Relaxed crystal structures

NaAlTe2 (I4/mcm), relaxed in r2SCAN:
{"group": "I4/mcm", "cell": {"a": 8.286, "c": 6.858}, "sites": [["Na", "4a", 0, 0, 0.25], ["Al", "4b", 0, 0.5, 0.25], ["Te", "8h", 0.1717, 0.6717, 0]]}

RbAlTe2 (I4/mcm), relaxed in r2SCAN+rVV10:
{"group": "I4/mcm", "cell": {"a": 8.787, "c": 6.982}, "sites": [["Rb", "4a", 0, 0, 0.25], ["Al", "4b", 0, 0.5, 0.25], ["Te", "8h", 0.1605, 0.6605, 0]]}

KNaAl2Te4 (P4/mcc), relaxed in r2SCAN:
{"group": "P4/mcc", "cell": {"a": 8.478, "c": 6.908}, "sites": [["K", "2a", 0, 0, 0.25], ["Na", "2c", 0.5, 0.5, 0.25], ["Al", "4f", 0, 0.5, 0.25], ["Te", "8m", 0.1731, 0.3384, 0]]}

KNaAl2Te4 (P4/mcc), relaxed in r2SCAN+rVV10:
{"group": "P4/mcc", "cell": {"a": 8.377, "c": 6.87}, "sites": [["K", "2a", 0, 0, 0.25], ["Na", "2c", 0.5, 0.5, 0.25], ["Al", "4f", 0, 0.5, 0.25], ["Te", "8m", 0.1755, 0.3363, 0]]}

RbNaAl2Te4 (P4/mcc), relaxed in HSEsol:
{"group": "P4/mcc", "cell": {"a": 8.437, "c": 6.853}, "sites": [["Rb", "2a", 0, 0, 0.25], ["Na", "2c", 0.5, 0.5, 0.25], ["Al", "4f", 0, 0.5, 0.25], ["Te", "8m", 0.1759, 0.3417, 0]]}

RbNaAl2Te4 (P4/mcc), relaxed in r2SCAN+rVV10:
{"group": "P4/mcc", "cell": {"a": 8.492, "c": 6.895}, "sites": [["Rb", "2a", 0, 0, 0.25], ["Na", "2c", 0.5, 0.5, 0.25], ["Al", "4f", 0, 0.5, 0.25], ["Te", "8m", 0.1761, 0.3422, 0]]}

RbNaAl2Te4 (C2/c), relaxed in r2SCAN+rVV10:
{"group": "C2/c", "cell": {"a": 11.857, "b": 11.739, "c": 16.197, "beta": 99.31}, "sites": [["Rb", "8f", 0.4846, 0.1717, 0.112], ["Na", "8f", 0.2518, 0.1034, 0.6286], ["Al", "8f", 0.4052, 0.2024, 0.8499], ["Al", "8f", 0.1477, 0.0524, 0.3361], ["Te", "4e", 0, 0.9169, 0.25], ["Te", "4e", 0, 0.4289, 0.25], ["Te", "8f", 0.2034, 0.4346, 0.0603], ["Te", "8f", 0.251, 0.1659, 0.2316], ["Te", "8f", 0.4261, 0.3105, 0.5569]]}

RbNaAl2Te4 (P4/nbm), relaxed in r2SCAN+rVV10:
{"group": "P4/nbm", "origin": 1, "cell": {"a": 8.512, "c": 6.924}, "sites": [["Rb", "2a", 0, 0, 0], ["Na", "2b", 0, 0, 0.5], ["Al", "2c", 0, 0.5, 0], ["Al", "2d", 0, 0.5, 0.5], ["Te", "8m", 0.1665, 0.6665, 0.2547]]}
